Relaxed structures: F-43m GaN(110) on Pm-3m SrTiO3(110)

3 cells of GaN(110) on 2 of SrTiO3(110), with [1-1-2] along [1-10]; the film is strained by +0.2% and +0.2% in the plane and +0.0% along its normal. The learned potential PET-MAD placed the film on the substrate, for up to three pairs of terminations. DFT then relaxed up to 6 Å on each side of the interface, with the rest of the substrate held and the rest of the film rigid, and the same atoms of each slab alone.

The strained slab of F-43m GaN(110) alone (36 Ga and 36 N atoms), relaxed in r2SCAN+rVV10:
72
Lattice="0 5.5182 0 -7.804 0 0 0 0 30.72" pbc="T T F"
N -6.964 0.866 6.617
N -1.762 2.705 6.617
N -4.363 4.545 6.617
Ga -0.978 1.055 6.841
Ga -3.579 2.894 6.841
Ga -6.18 4.734 6.841
Ga -6.299 1.808 8.172
N -4.363 1.786 8.21
N -6.965 3.625 8.21
Ga -1.096 3.647 8.172
Ga -3.698 5.487 8.172
N -1.762 5.465 8.21
N -6.955 0.881 9.801
Ga -1.101 0.883 9.82
Ga -3.702 2.722 9.82
N -1.753 2.72 9.801
Ga -6.303 4.562 9.82
N -4.354 4.56 9.801
Ga -6.309 1.797 11.384
N -4.359 1.794 11.39
N -6.961 3.634 11.39
Ga -1.106 3.636 11.384
Ga -3.707 5.476 11.384
N -1.758 5.473 11.39
N -6.959 0.879 12.973
Ga -1.106 0.879 12.973
Ga -3.707 2.718 12.973
N -1.756 2.718 12.973
Ga -6.308 4.557 12.973
N -4.357 4.557 12.973
Ga -6.308 1.798 14.562
N -4.357 1.798 14.562
N -6.959 3.638 14.562
Ga -1.106 3.638 14.562
Ga -3.707 5.477 14.562
N -1.756 5.477 14.562
N -6.959 0.879 16.152
Ga -1.106 0.879 16.152
Ga -3.707 2.718 16.152
N -1.756 2.718 16.152
Ga -6.308 4.557 16.152
N -4.357 4.557 16.152
Ga -6.308 1.798 17.742
N -4.357 1.798 17.742
N -6.959 3.638 17.742
Ga -1.106 3.638 17.742
Ga -3.707 5.477 17.742
N -1.756 5.477 17.742
N -6.959 0.879 19.332
Ga -1.106 0.879 19.332
Ga -3.707 2.718 19.332
N -1.756 2.718 19.332
Ga -6.308 4.557 19.332
N -4.357 4.557 19.332
Ga -6.302 1.806 20.896
N -4.351 1.805 20.923
N -6.953 3.644 20.923
Ga -1.099 3.646 20.896
Ga -3.7 5.485 20.896
N -1.75 5.484 20.923
N -6.962 0.87 22.507
Ga -1.094 0.891 22.547
Ga -3.696 2.73 22.547
N -1.76 2.709 22.507
N -4.361 4.549 22.507
Ga -6.297 4.569 22.547
Ga -3.576 0.136 23.872
Ga -6.177 1.975 23.872
Ga -0.974 3.814 23.872
N -4.361 1.785 24.1
N -6.962 3.624 24.1
N -1.76 5.463 24.1
